Relaxed point defects in Cs2Nd2SSe3 (R-3m)

Each is one defect in a periodic cell, named by the atoms that it adds and removes. Nearby atoms may have rearranged, and its site needn't be the most stable one. Unless it was free, the lattice is the bulk crystal's, which may come from another functional.

One S vacancy (Cs12Nd12S5Se18, charge +2), loosely relaxed in r2SCAN+rVV10:
47
Lattice="-4.3137 2.4905 8.286 8.6274 -4.9811 8.286 12.9412 7.4716 0" pbc="T T T"
Se 2.088 -1.203 2.601
Se 8.667 2.508 2.557
S 4.429 2.565 2.581
Se 10.858 6.266 2.614
Nd 2.436 1.412 3.943
Nd 12.937 4.657 3.941
Nd 4.285 -2.471 4.164
Nd 6.544 1.27 4.173
Nd 8.662 4.999 4.166
S 8.625 -0.005 5.647
Se 4.273 0.045 5.748
Se 15.04 3.75 5.747
Se 8.671 7.523 5.747
Se 2.184 3.676 5.754
Se 10.851 3.744 5.752
Se 6.512 3.758 5.781
Cs 8.599 -4.962 8.288
Cs 2.194 -1.266 8.34
Cs 6.495 -1.218 8.27
Cs 10.731 -1.243 8.272
Cs 8.645 2.43 8.281
Cs 4.349 2.506 8.308
Cs 12.946 2.453 8.307
Cs 17.244 2.455 8.271
Cs 2.218 6.244 8.281
Cs 6.445 6.273 8.271
Cs 0.006 2.605 8.363
Cs 10.688 6.167 8.361
Se 6.47 1.205 10.843
Se 10.79 1.205 10.844
Se 2.125 1.269 10.82
Se 15.132 1.268 10.843
Se 12.905 5 10.82
Se 8.632 -2.57 10.9
S 4.2 -2.423 10.866
S 8.623 4.844 10.866
Nd 6.2 -3.578 12.22
Nd 8.631 -0.038 12.453
Nd 4.264 0.054 12.457
Nd 12.998 0.053 12.459
Nd 6.454 3.663 12.458
Nd 10.801 3.66 12.459
Nd 15.027 3.754 12.455
S 12.945 2.497 13.933
Se 6.45 -1.308 14.034
Se 2.122 -1.226 14.059
Se 8.629 2.444 14.067

One Se vacancy (Cs12Nd12S6Se17, charge +2), loosely relaxed in r2SCAN+rVV10:
47
Lattice="-4.3137 2.4905 8.286 8.6274 -4.9811 8.286 12.9412 7.4716 0" pbc="T T T"
Se 8.603 2.514 2.53
Se 15.111 6.142 2.457
Se 10.805 6.237 2.549
S 4.24 2.535 2.743
Nd 2.153 1.012 3.992
Nd -2.138 1.253 4.161
Nd 6.451 1.264 4.169
Nd 10.745 1.278 4.158
Nd 12.931 4.926 4.158
Nd 8.682 5.004 4.162
S 0.069 0.022 5.615
S 8.602 0.018 5.628
Se 4.256 0.018 5.758
Se 10.775 3.725 5.771
Se 15.106 3.712 5.772
Se 6.429 3.784 5.76
Se 8.654 7.479 5.776
Cs 8.62 -4.948 8.28
Cs 6.458 -1.261 8.284
Cs 10.744 -1.214 8.278
Cs 0.011 2.481 8.286
Cs 4.242 2.536 8.28
Cs 8.633 2.515 8.285
Cs 12.91 2.484 8.279
Cs 17.312 2.512 8.278
Cs 2.176 6.229 8.286
Cs 6.513 6.247 8.312
Cs 10.799 6.17 8.277
Cs 15.104 6.185 8.312
Se 6.373 1.301 10.725
Se 15.178 1.283 10.744
Se 2.125 1.267 10.816
Se 12.944 4.96 10.839
Se 8.691 -2.438 10.894
Se 10.781 1.172 10.888
S 4.34 -2.467 10.981
S 8.623 4.958 10.981
Nd 8.407 0.14 12.249
Nd 13.145 0.124 12.277
Nd 4.263 0.023 12.444
Nd 10.783 3.716 12.447
Nd 15.149 3.778 12.445
Nd 12.955 7.417 12.449
S 12.961 2.428 13.897
Se 6.535 -1.199 14.037
Se 8.622 2.417 14.045
Se 2.163 -1.229 14.06

One Nd vacancy (Cs12Nd11S6Se18, charge -3), relaxed in r2SCAN+rVV10:
47
Lattice="-4.3137 2.4905 8.286 8.6274 -4.9811 8.286 12.9412 7.4716 0" pbc="T T T"
Se 2.162 -1.229 2.516
Se 8.622 2.518 2.496
Se 10.802 6.182 2.513
S 4.283 2.499 2.661
Nd 2.155 1.247 4.14
Nd 4.279 4.954 4.137
Nd 8.626 4.981 4.14
Nd 12.976 5.012 4.143
Nd 6.527 1.185 4.184
Nd 10.726 1.194 4.16
S 0.031 -0.007 5.622
Se 10.821 3.802 5.744
Se 4.3 0.006 5.784
S 8.635 0.386 5.808
Se 2.154 3.722 5.765
Se 15.094 3.74 5.772
Se 6.45 3.783 5.77
Se 8.633 7.449 5.781
Cs 10.641 -1.235 8.15
Cs 6.473 -1.243 8.28
Cs 17.179 2.27 8.251
Cs -0.001 2.491 8.281
Cs 12.942 2.493 8.284
Cs 8.702 2.711 8.315
Cs 2.087 6.152 8.305
Cs 6.472 6.227 8.284
Cs 10.855 6.304 8.262
Cs 2.301 -1.254 8.418
Cs 4.323 2.435 8.356
Se 6.615 1.364 10.733
Se 8.642 -2.493 10.777
Se 10.786 1.244 10.796
Se 15.061 1.181 10.824
Se 2.062 1.33 10.8
S 17.246 4.595 10.76
Se 12.933 4.986 10.783
S 8.662 5.032 10.973
Nd 6.416 -3.669 12.381
Nd 0.118 0.003 12.447
Nd 8.507 -0.004 12.406
Nd 10.786 3.739 12.426
Nd 15.151 3.791 12.407
S 12.906 2.439 13.881
Se 6.56 -1.325 14.054
Se 8.637 2.49 14.065
Se 14.953 6.113 14.118
Cs 4.302 -2.429 16.494

One Nd vacancy (Cs12Nd11S6Se18, charge -2, atomic moments summing to 0.6 μB), relaxed in r2SCAN+rVV10:
47
Lattice="-4.3137 2.4905 8.286 8.6274 -4.9811 8.286 12.9412 7.4716 0" pbc="T T T"
Se 2.159 -1.23 2.513
Se 8.623 2.508 2.513
Se 10.805 6.169 2.51
S 4.292 2.495 2.66
Nd 2.159 1.246 4.14
Nd 8.627 4.985 4.14
Nd 12.968 5.002 4.147
Nd 6.522 1.228 4.217
Nd 10.729 1.221 4.198
S 0.02 0.002 5.616
Se 4.304 -0.001 5.779
S 8.624 0.379 5.808
Se 2.152 3.723 5.765
Se 15.105 3.737 5.775
Se 6.451 3.795 5.769
Se 10.81 3.802 5.759
Se 8.631 7.457 5.773
Cs 10.649 -1.21 8.179
Cs 17.207 2.279 8.245
Cs 6.471 -1.243 8.282
Cs 4.339 2.45 8.336
Cs -0.001 2.492 8.283
Cs 12.942 2.492 8.283
Cs 8.675 2.704 8.322
Cs 2.097 6.16 8.304
Cs 6.472 6.228 8.284
Cs 10.844 6.297 8.261
Cs 2.294 -1.278 8.389
Se 8.636 -2.486 10.793
Se 10.779 1.245 10.788
Se 15.069 1.181 10.806
Se 2.07 1.321 10.789
Se 6.578 1.322 10.779
S 17.258 4.608 10.755
Se 12.931 4.993 10.789
S 8.649 5.023 10.976
Nd 19.354 3.753 12.349
Nd 0.065 0.002 12.445
Nd 8.561 0.007 12.408
Nd 12.913 -0.018 12.42
Nd 10.782 3.735 12.426
Nd 15.158 3.76 12.369
S 12.92 2.453 13.873
Se 6.558 -1.318 14.06
Se 8.637 2.482 14.069
Se 14.988 6.152 14.071
Cs 4.287 -2.448 16.516

One interstitial S atom (Cs12Nd12S7Se18, charge -2), loosely relaxed in r2SCAN+rVV10:
49
Lattice="-4.3137 2.4905 8.286 8.6274 -4.9811 8.286 12.9412 7.4716 0" pbc="T T T"
Se 8.594 2.587 2.529
Se 10.766 6.226 2.55
Se 15.152 6.19 2.59
S 4.37 2.469 2.729
Nd 6.517 1.248 4.143
Nd 10.811 1.345 4.169
Nd 4.242 4.936 4.192
Nd 8.604 5.017 4.174
Nd 12.962 5.049 4.188
Nd 2.201 1.205 4.27
S 8.72 0.037 5.525
S 0.001 0.029 5.675
Se 4.42 -0.059 5.823
Se 2.059 3.74 5.769
Se 6.466 3.727 5.807
Se 15.099 3.728 5.81
Se 10.801 3.858 5.804
Se 8.617 7.466 5.79
Cs 6.887 -1.196 7.919
Cs 15.026 -1.268 8.296
Cs 10.906 -1.202 8.305
Cs -0.025 2.501 8.338
Cs 4.231 2.532 8.28
Cs 12.953 2.485 8.319
Cs 17.24 2.47 8.333
Cs 8.722 2.571 8.27
Cs 6.492 6.187 8.346
Cs 15.12 6.197 8.344
Cs 10.828 6.312 8.302
Cs 8.604 9.873 8.316
Se 9.037 -2.711 10.737
Se 6.503 1.715 10.664
Se 2.139 1.233 10.818
Se 10.757 1.237 10.817
S 6.384 -1.289 10.931
Se 15.022 1.171 10.859
S 16.796 4.675 10.92
Se 12.864 4.954 10.851
S 8.681 5.089 10.974
Nd 6.438 -3.607 12.317
Nd 4.413 -0.083 12.283
Nd 8.448 -0.088 12.253
Nd 10.734 3.715 12.461
Nd 12.968 7.426 12.466
Nd 14.985 3.65 12.553
S 12.797 2.396 14.008
Se 8.592 2.467 14.02
Se 15.111 6.178 14.045
Se 6.43 -1.234 14.26

One interstitial S atom (Cs12Nd12S7Se18, charge -1, atomic moments summing to 0.6 μB), loosely relaxed in r2SCAN+rVV10:
49
Lattice="-4.3137 2.4905 8.286 8.6274 -4.9811 8.286 12.9412 7.4716 0" pbc="T T T"
Cs 12.93 7.421 0.046
Se 8.627 2.561 2.522
Se 2.202 -1.258 2.569
Se 10.773 6.243 2.556
S 4.348 2.478 2.7
Nd 6.503 1.268 4.121
Nd 10.845 1.346 4.144
Nd 2.191 1.219 4.239
Nd 4.25 4.933 4.181
Nd 8.614 5.013 4.169
Nd 12.967 5.047 4.179
S 8.738 0.077 5.505
S 0.01 0.028 5.663
Se 4.41 -0.037 5.802
Se 2.073 3.746 5.77
Se 6.474 3.728 5.794
Se 15.102 3.729 5.798
Se 10.813 3.829 5.787
Se 8.639 7.46 5.809
Cs 6.937 -1.148 7.887
Cs 2.247 -1.275 8.345
Cs 15.048 -1.263 8.299
Cs 10.912 -1.216 8.328
Cs -0.002 2.479 8.319
Cs 4.282 2.498 8.29
Cs 12.945 2.474 8.316
Cs 17.238 2.453 8.323
Cs 8.721 2.579 8.273
Cs 6.504 6.207 8.339
Cs 10.854 6.289 8.303
Se 6.57 1.574 10.722
Se 8.909 -2.607 10.776
S 5.989 -1.362 10.8
Se 2.15 1.233 10.821
Se 10.748 1.229 10.835
Se 15.038 1.199 10.865
Se 12.913 4.948 10.862
S 16.885 4.642 10.976
S 8.691 5.078 10.953
Nd 8.452 -0.085 12.293
Nd 6.439 -3.634 12.362
Nd 4.333 -0.012 12.402
Nd 10.732 3.719 12.446
Nd 12.951 7.442 12.456
Nd 14.967 3.627 12.599
Se 8.606 2.449 14.02
S 12.819 2.41 14.005
Se 15.087 6.186 14.068
Se 6.445 -1.228 14.22

One interstitial Se atom (Cs12Nd12S6Se19, charge -2), relaxed in r2SCAN+rVV10:
49
Lattice="-4.3137 2.4905 8.286 8.6274 -4.9811 8.286 12.9412 7.4716 0" pbc="T T T"
Se 2.133 -1.221 2.49
Se 8.628 2.481 2.522
S 4.301 2.439 2.64
Se 10.78 6.247 2.587
Nd 2.143 1.25 4.114
Nd 4.305 4.948 4.131
Nd 12.941 4.971 4.149
Nd 6.466 1.272 4.191
Nd 10.78 1.26 4.167
Nd 8.603 4.993 4.164
Nd 17.22 4.96 4.178
Nd -2.141 1.273 4.267
S 0.009 -0.004 5.599
S 8.632 0.127 5.735
Se 15.06 3.741 5.703
Se 8.538 7.491 5.714
Se 4.295 0.032 5.75
Se 2.147 3.681 5.787
Se 6.46 3.728 5.839
Se 10.773 3.744 5.777
Cs 17.654 1.842 7.954
Cs 1.909 -0.757 8.183
Cs 2.148 6.18 8.242
Cs 10.71 6.258 8.246
Cs 10.738 -1.158 8.32
Cs 4.319 2.442 8.33
Cs 12.875 2.449 8.307
Cs 8.634 2.457 8.317
Cs 21.498 2.519 8.283
Cs 6.535 6.154 8.326
Cs 6.057 -1.511 8.424
Cs 0.04 2.532 8.379
Se 15.684 3.886 9.184
Se 8.607 -2.468 10.814
Se 15.087 0.936 10.816
Se 10.725 1.215 10.836
Se 6.474 1.254 10.85
Se 12.736 5.116 10.775
Se 2.187 1.302 10.926
S 8.562 4.982 10.918
S 4.643 -2.208 11.319
Nd 15.205 3.778 11.921
Nd 10.788 3.759 12.41
Nd 8.615 -0.004 12.466
Nd 4.336 0.097 12.626
S 12.944 2.425 13.665
Se 15.079 6.193 13.956
Se 8.616 2.484 14.051
Se 6.566 -1.19 14.239

One interstitial Se atom (Cs12Nd12S6Se19, charge -1, atomic moments summing to 0.6 μB), loosely relaxed in r2SCAN+rVV10:
49
Lattice="-4.3137 2.4905 8.286 8.6274 -4.9811 8.286 12.9412 7.4716 0" pbc="T T T"
Se 8.623 2.478 2.531
Se 15.074 6.221 2.498
S 4.289 2.442 2.629
Se 10.78 6.216 2.576
Nd 2.139 1.24 4.098
Nd 4.293 4.938 4.107
Nd -2.144 1.237 4.224
Nd 6.446 1.267 4.175
Nd 10.78 1.26 4.181
Nd 8.605 4.97 4.163
Nd 12.945 4.953 4.155
Nd 17.22 4.974 4.182
S 12.91 7.47 5.561
S 8.606 0.098 5.716
Se 8.547 7.479 5.722
Se 4.279 0.027 5.753
Se 2.131 3.68 5.763
Se 6.446 3.725 5.805
Se 10.785 3.738 5.803
Se 15.088 3.726 5.762
Cs 17.598 1.788 7.965
Cs 1.816 -0.731 8.137
Cs 10.732 -1.187 8.3
Cs 4.309 2.455 8.316
Cs 8.614 2.453 8.307
Cs 13.034 2.53 8.331
Cs 21.509 2.503 8.28
Cs 6.544 6.12 8.336
Cs 2.139 6.154 8.257
Cs 10.694 6.239 8.274
Cs 6.172 -1.412 8.377
Cs -0.017 2.559 8.353
Se 16.027 4.116 9.39
Se 8.598 -2.476 10.811
Se 15.088 1.003 10.796
Se 10.741 1.225 10.8
Se 12.767 5.085 10.794
Se 2.163 1.292 10.896
Se 6.453 1.263 10.854
S 8.575 4.972 10.942
S 4.567 -2.244 11.234
Nd 15.141 3.744 12.097
Nd 8.608 0.005 12.446
Nd 10.774 3.734 12.414
Nd 4.301 0.119 12.594
S 12.942 2.407 13.675
Se 15.069 6.184 13.984
Se 8.616 2.489 14.074
Se 6.511 -1.212 14.152

One interstitial Cs atom (Cs13Nd12S6Se18, charge +1), relaxed in r2SCAN+rVV10:
49
Lattice="-4.3137 2.4905 8.286 8.6274 -4.9811 8.286 12.9412 7.4716 0" pbc="T T T"
Cs -0.004 0.002 0.016
Se 2.168 -1.209 2.549
Se 8.656 2.508 2.522
Se 10.776 6.247 2.549
S 4.371 2.456 2.783
Nd 4.314 -2.491 4.148
Nd 6.501 1.228 4.149
Nd 10.808 1.277 4.131
Nd 8.626 4.976 4.149
Nd 2.164 1.249 4.178
Nd 4.312 4.969 4.179
Nd 12.954 5.042 4.188
Nd 10.764 8.701 4.173
S 8.672 -0.03 5.397
S 0 0.042 5.656
Se 4.315 -0.002 5.774
Se 2.13 3.748 5.801
Se 6.47 3.733 5.776
Se 10.803 3.755 5.771
Se 15.123 3.755 5.8
Se 8.623 7.433 5.802
Cs 17.178 2.338 8.283
Cs 0.057 2.356 8.281
Cs 4.321 2.485 8.299
Cs 12.935 2.489 8.302
Cs 2.3 6.24 8.281
Cs 14.939 6.234 8.273
Cs 6.378 6.359 8.271
Cs 10.883 6.368 8.28
Cs 5.719 -1.694 8.391
Cs 11.525 -1.674 8.381
Cs 8.64 3.356 8.385
Cs 8.626 0.002 8.506
Se 8.621 -2.494 10.804
Se 2.153 1.212 10.81
Se 6.481 1.239 10.783
Se 10.784 1.25 10.806
Se 15.07 1.217 10.838
Se 12.919 4.973 10.835
S 17.165 4.89 11.058
S 8.661 5.102 11.063
Nd 4.297 -0.042 12.416
Nd 8.624 0.001 12.481
Nd 15.055 3.696 12.474
Nd 10.79 3.757 12.46
S 12.908 2.468 13.94
Se 6.467 -1.262 14.053
Se 8.638 2.499 14.051
Se 15.085 6.202 14.062

One interstitial Nd atom (Cs12Nd13S6Se18, charge +3), loosely relaxed in r2SCAN+rVV10:
49
Lattice="-4.3137 2.4905 8.286 8.6274 -4.9811 8.286 12.9412 7.4716 0" pbc="T T T"
Se 8.651 2.56 2.479
S 4.296 2.533 2.612
Se 10.897 6.149 2.59
Se 15.151 6.113 2.619
Nd 2.155 1.262 4.052
Nd 6.491 1.327 4.097
Nd 8.672 4.978 4.125
Nd 10.837 8.669 4.129
Nd 4.379 -2.409 4.241
Nd 12.965 4.983 4.259
S 8.632 0.039 5.59
S -0.035 0.062 5.578
Se 4.357 0.073 5.71
Se 2.131 3.697 5.731
Se 10.721 3.741 5.743
Se 6.466 3.815 5.679
Se 8.685 7.44 5.794
Se 15.171 3.753 6.238
Cs 1.997 -0.474 8.026
Cs 10.679 -1.277 8.242
Cs 17.786 1.968 8.154
Cs 12.426 2.169 8.163
Cs 8.538 2.448 8.248
Cs 6.43 -1.23 8.266
Cs -4.172 2.444 8.332
Cs 4.344 2.591 8.262
Cs -0.116 2.657 8.315
Cs 10.822 6.195 8.33
Cs 6.701 6.048 8.393
Nd 15.186 3.861 9.268
Se 15.106 1.417 10.668
Se 8.585 -2.511 10.759
Se 6.443 1.249 10.779
Se 13.063 4.94 10.79
S 17.105 4.894 10.794
Se 2.103 1.3 10.859
Se 10.705 1.261 10.868
S 8.744 5.002 11.08
Nd 8.566 -0.056 12.397
Nd 12.86 -0.055 12.406
Nd 4.305 0.134 12.433
Nd 6.465 3.737 12.381
Nd 10.742 3.644 12.509
Nd 15.101 3.681 12.783
S 12.933 2.401 13.912
Se 6.396 -1.272 13.958
Se 8.597 2.415 14.008
Se 2.224 -1.221 14.07
Cs 10.76 1.229 16.55

One interstitial Nd atom (Cs12Nd13S6Se18, charge +2, atomic moments summing to 0.6 μB), loosely relaxed in r2SCAN+rVV10:
49
Lattice="-4.3137 2.4905 8.286 8.6274 -4.9811 8.286 12.9412 7.4716 0" pbc="T T T"
Se 8.644 2.541 2.483
S 4.294 2.52 2.605
Se 15.138 6.134 2.607
Se 10.882 6.164 2.576
Nd 2.162 1.262 4.059
Nd 6.481 1.31 4.099
Nd 8.661 4.993 4.122
Nd 10.822 8.677 4.14
Nd 4.361 -2.448 4.246
Nd 12.969 4.962 4.245
S 8.631 0.042 5.59
S -0.025 0.051 5.573
Se 4.348 0.063 5.715
Se 2.13 3.697 5.732
Se 10.727 3.738 5.743
Se 6.468 3.793 5.69
Se 8.694 7.434 5.795
Se 15.141 3.725 6.168
Cs 2.005 -0.548 8.015
Cs 17.75 1.991 8.092
Cs 10.687 -1.266 8.247
Cs 12.491 2.215 8.155
Cs 6.449 -1.209 8.262
Cs -4.206 2.447 8.311
Cs 8.546 2.472 8.256
Cs -0.101 2.636 8.312
Cs 4.336 2.578 8.263
Cs 10.817 6.195 8.318
Cs 6.657 6.077 8.36
Nd 15.262 3.896 9.416
Se 15.125 1.35 10.707
Se 8.597 -2.506 10.767
Se 2.106 1.282 10.849
Se 6.445 1.253 10.786
Se 13.01 4.976 10.81
Se 10.719 1.264 10.852
S 17.209 4.959 10.855
S 8.72 4.994 11.04
Nd 8.577 -0.042 12.401
Nd 12.875 -0.048 12.402
Nd 4.302 0.108 12.443
Nd 6.467 3.747 12.381
Nd 10.747 3.678 12.514
Nd 15.053 3.674 12.728
S 12.886 2.368 13.926
Se 6.422 -1.26 13.986
Se 8.591 2.426 14.013
Se 2.222 -1.198 14.081
Cs 10.749 1.206 16.536

S in place of one Cs atom (Cs11Nd12S7Se18, charge +1), loosely relaxed in r2SCAN+rVV10:
48
Lattice="-4.3137 2.4905 8.286 8.6274 -4.9811 8.286 12.9412 7.4716 0" pbc="T T T"
Se 2.421 -1.019 2.452
Se 8.582 2.535 2.513
Se 10.83 6.206 2.458
S 4.309 2.585 2.759
Nd -2.082 1.216 4.073
Nd 12.842 4.85 4.128
Nd 8.614 5.039 4.088
Nd 6.425 1.442 4.23
Nd 2.182 1.449 4.253
Nd 17.261 4.9 4.252
S 13.042 7.363 5.408
S 8.547 -0.057 5.473
Se 10.761 3.728 5.717
Se 15.074 3.75 5.735
Se 8.673 7.496 5.718
Se 4.321 0.007 5.752
Se 2.107 3.868 5.774
Se 6.484 3.851 5.795
Cs 2.101 -1.174 8.223
Cs 6.52 -1.241 8.239
Cs -4.194 2.507 8.241
Cs 4.196 2.566 8.243
Cs 6.442 6.283 8.25
Cs 10.887 6.306 8.193
Cs 10.931 -1.399 8.302
Cs 14.953 -1.289 8.325
Cs 8.619 2.485 8.257
Cs 12.935 2.496 8.266
Cs 17.255 2.492 8.263
S 0.007 1.366 9.52
Se 6.399 1.234 10.732
Se 1.912 1.459 10.731
Se 8.674 -2.456 10.778
Se 10.775 1.265 10.756
Se 15.097 1.274 10.774
Se 12.941 5.031 10.82
S 4.324 -2.486 10.903
S 8.614 4.973 10.875
Nd 8.624 0.041 12.373
Nd 12.921 0.1 12.443
Nd 6.412 3.697 12.358
Nd 10.763 3.727 12.397
Nd 15.113 3.724 12.397
Nd 4.438 -0.122 12.451
S 12.928 2.562 13.896
Se 6.518 -1.285 13.992
Se 2.195 -1.248 14.028
Se 8.582 2.514 13.991

S in place of one Cs atom (Cs11Nd12S7Se18, charge +3), loosely relaxed in r2SCAN+rVV10:
48
Lattice="-4.3137 2.4905 8.286 8.6274 -4.9811 8.286 12.9412 7.4716 0" pbc="T T T"
Se -0.572 0.389 1.297
Se 8.586 2.496 2.542
Se 15.061 6.102 2.647
S 4.231 2.375 2.72
Nd 10.742 1.265 4.142
Nd 6.41 1.149 4.158
Nd 4.19 4.862 4.156
Nd 17.199 4.955 4.171
Nd 2.185 1.107 4.267
Nd 8.37 4.764 4.344
Nd 13.101 4.773 4.374
S 12.804 7.365 5.513
S 8.6 -0.053 5.6
Se 1.989 3.637 5.73
Se 10.734 3.753 5.741
Se 8.639 7.333 5.699
Se 4.304 -0.098 5.839
Se 6.327 3.633 5.878
Se 15.182 3.615 5.907
S 8.218 -4.169 7.437
Cs 10.698 -1.335 8.278
Cs 6.455 -1.24 8.308
Cs -0.187 2.423 8.341
Cs 4.15 2.453 8.331
Cs 8.629 2.463 8.314
Cs 2.073 6.097 8.3
Cs 10.753 6.242 8.326
Cs 6.498 6.299 8.334
Cs 17.361 2.325 8.413
Cs 12.878 2.454 8.354
Cs 15.082 6.156 8.373
Se 8.585 -2.598 10.832
Se 15.083 1.077 10.827
Se 6.457 1.243 10.801
Se 10.727 1.185 10.828
Se 2.08 1.151 10.864
Se 12.969 4.958 10.916
S 17.247 4.906 11.003
S 8.633 4.987 11.013
Nd 4.336 0.047 12.373
Nd 15.08 3.518 12.392
Nd 8.593 0.164 12.505
Nd 10.824 3.654 12.47
Nd 6.353 -3.637 12.603
S 12.937 2.378 13.924
Se 6.481 -1.235 14.011
Se 8.584 2.495 14.09
Se 15.125 6.067 14.17

S in place of one Cs atom (Cs11Nd12S7Se18, charge -1), relaxed in r2SCAN+rVV10:
48
Lattice="-4.3137 2.4905 8.286 8.6274 -4.9811 8.286 12.9412 7.4716 0" pbc="T T T"
Cs 6.37 3.6 0.065
Se 2.249 -1.175 2.489
Se 8.636 2.49 2.536
Se 10.759 6.219 2.457
S 4.38 2.549 2.783
Nd 12.887 4.92 4.061
Nd 8.619 4.989 4.111
Nd 6.493 1.244 4.201
Nd 2.195 1.352 4.156
Nd 4.33 5.013 4.189
S 12.998 7.398 5.378
S 8.684 -0.015 5.673
Se 10.804 3.731 5.703
Se 15.092 3.811 5.716
Se 8.642 7.461 5.719
Se 4.305 -0.003 5.787
Se 2.143 3.778 5.758
Se 6.513 3.761 5.813
Cs 1.774 -0.839 8.193
Cs 11.01 -1.539 8.333
Cs 6.45 -1.266 8.291
Cs 8.675 2.422 8.261
Cs -4.199 2.486 8.257
Cs 4.183 2.5 8.302
Cs 12.977 2.525 8.264
Cs 17.226 2.586 8.273
Cs 10.666 6.112 8.297
Cs 6.436 6.256 8.253
S -1.033 1.602 8.818
Se 8.66 -2.449 10.772
Se 15.104 1.246 10.785
Se 6.483 1.261 10.763
Se 10.83 1.251 10.784
Se 12.952 5.004 10.814
S 4.314 -2.479 10.925
Se 2.206 1.286 10.913
S 8.621 4.929 10.924
Nd 6.507 -3.728 12.404
Nd 0.087 0.008 12.439
Nd 4.362 -0.007 12.43
Nd 8.642 0.011 12.404
Nd 6.465 3.691 12.427
Nd 10.809 3.745 12.436
Nd 15.129 3.749 12.4
S 12.955 2.537 13.928
Se 6.529 -1.26 13.965
Se 8.651 2.498 14.044
Se 2.191 -1.259 14.05

S in place of one Cs atom (Cs11Nd12S7Se18, charge -3), loosely relaxed in r2SCAN+rVV10:
48
Lattice="-4.3137 2.4905 8.286 8.6274 -4.9811 8.286 12.9412 7.4716 0" pbc="T T T"
Cs 0.098 0.047 0.046
Se 15.266 6.094 2.482
Se 8.632 2.48 2.563
Se 10.785 6.25 2.576
S 4.449 2.565 2.716
Nd 2.251 1.185 3.983
Nd 13.023 4.897 3.966
Nd 8.688 5.008 4.135
Nd 4.333 -2.473 4.183
Nd 6.498 1.251 4.237
Nd 4.332 4.982 4.197
Nd -1.969 1.298 4.781
S 13.245 7.231 5.211
S 8.657 0.036 5.699
Se 2.164 3.689 5.702
Se 10.841 3.707 5.714
Se 4.316 0.004 5.838
Se 15.124 3.732 5.801
Se 6.504 3.768 5.839
Se 8.496 7.365 5.811
S -1.344 1.464 7.368
Cs 1.471 -0.525 8.169
Cs 8.696 2.448 8.266
Cs 4.161 2.504 8.3
Cs 12.993 2.551 8.282
Cs 10.646 6.044 8.331
Cs 2.088 6.06 8.305
Cs 6.402 6.267 8.331
Cs 10.945 -1.398 8.408
Cs 6.415 -1.334 8.375
Cs 17.3 2.658 8.401
Se 6.475 1.288 10.72
Se 15.123 1.23 10.79
Se 10.857 1.278 10.79
Se 12.984 4.977 10.841
Se 8.616 -2.467 10.885
Se 2.141 1.355 10.9
S 8.636 4.826 10.914
S 4.351 -2.486 11.08
Nd 4.291 0.005 12.383
Nd 8.66 0.01 12.4
Nd 15.166 3.757 12.439
Nd 6.477 3.692 12.457
Nd 10.837 3.731 12.471
Se 6.467 -0.836 13.961
S 12.948 2.5 13.968
Se 2.181 -1.257 14.084
Se 8.67 2.51 14.077

S in place of one Cs atom (Cs11Nd12S7Se18, charge +2, atomic moments summing to 0.6 μB), loosely relaxed in r2SCAN+rVV10:
48
Lattice="-4.3137 2.4905 8.286 8.6274 -4.9811 8.286 12.9412 7.4716 0" pbc="T T T"
Se 12.098 7.657 1.863
Se 8.617 2.521 2.509
Se 15.139 6.136 2.628
S 4.265 2.404 2.726
Nd 4.221 4.898 4.149
Nd 6.45 1.174 4.151
Nd 2.257 1.098 4.293
Nd 8.363 4.803 4.296
Nd 13.132 4.839 4.289
S 12.844 7.399 5.535
S 8.632 -0.013 5.583
Se 2.046 3.656 5.741
Se 10.752 3.791 5.661
Se 8.633 7.35 5.65
Se 4.388 -0.115 5.837
Se 15.142 3.631 5.838
Se 6.364 3.686 5.864
S 20.715 2.669 7.988
Cs 6.568 -1.396 8.287
Cs 10.731 -1.317 8.278
Cs 4.246 2.443 8.329
Cs 12.866 2.442 8.302
Cs 17.273 2.423 8.323
Cs -0.174 2.451 8.337
Cs 8.626 2.485 8.292
Cs 2.095 6.129 8.283
Cs 15.103 6.178 8.329
Cs 10.73 6.298 8.291
Cs 6.521 6.46 8.309
Se 8.705 -2.679 10.842
Se 15.08 1.128 10.802
Se 2.11 1.2 10.831
Se 6.479 1.203 10.796
Se 10.7 1.151 10.828
Se 12.925 4.934 10.797
S 17.267 4.933 10.98
S 8.619 5.016 10.958
Nd 4.312 0.015 12.405
Nd 15.062 3.627 12.382
Nd 6.447 3.745 12.385
Nd 10.802 3.675 12.405
Nd 12.96 7.388 12.44
Nd 8.559 0.095 12.53
Nd 6.334 -3.575 12.655
S 12.913 2.426 13.882
Se 8.597 2.487 14.049
Se 15.096 6.114 14.008
Se 6.426 -1.189 14.09

S in place of one Cs atom (Cs11Nd12S7Se18, charge -2, atomic moments summing to 0.6 μB), loosely relaxed in r2SCAN+rVV10:
48
Lattice="-4.3137 2.4905 8.286 8.6274 -4.9811 8.286 12.9412 7.4716 0" pbc="T T T"
Se 2.242 -1.292 2.533
Se 8.626 2.506 2.552
Se 10.806 6.291 2.582
S 4.361 2.547 2.75
Nd 12.975 4.9 4.033
Nd 2.212 1.227 4.107
Nd 8.657 5.011 4.144
Nd 4.315 -2.475 4.18
Nd 10.768 1.217 4.164
Nd 6.477 1.261 4.204
Nd 4.318 4.995 4.201
Nd -2.016 1.302 4.534
S 13.163 7.216 5.472
S 8.628 0.041 5.669
Se 2.146 3.743 5.724
Se 10.802 3.718 5.74
Se 4.334 -0.001 5.83
Se 15.113 3.73 5.809
Se 6.492 3.772 5.825
Se 8.554 7.42 5.798
S -0.933 1.457 7.062
Cs 1.877 -0.937 8.256
Cs -4.06 2.486 8.281
Cs 4.145 2.516 8.3
Cs 8.654 2.476 8.282
Cs 12.958 2.533 8.3
Cs 2.036 6.066 8.34
Cs 10.754 6.16 8.319
Cs 6.424 6.281 8.321
Cs 6.464 -1.308 8.354
Cs 10.888 -1.35 8.385
Cs 17.295 2.587 8.367
Se 6.461 1.285 10.746
Se 15.109 1.241 10.803
Se 10.809 1.27 10.818
Se 8.618 -2.5 10.88
Se 2.084 1.335 10.862
S 8.633 4.883 10.928
Se 12.953 4.985 10.852
S 4.32 -2.477 11.027
Nd 4.265 0.027 12.371
Nd 8.621 0.01 12.436
Nd 15.136 3.758 12.442
Nd 10.814 3.737 12.476
Se 6.391 -0.923 13.99
S 12.941 2.509 13.963
Se 2.183 -1.253 14.088
Se 8.638 2.51 14.073
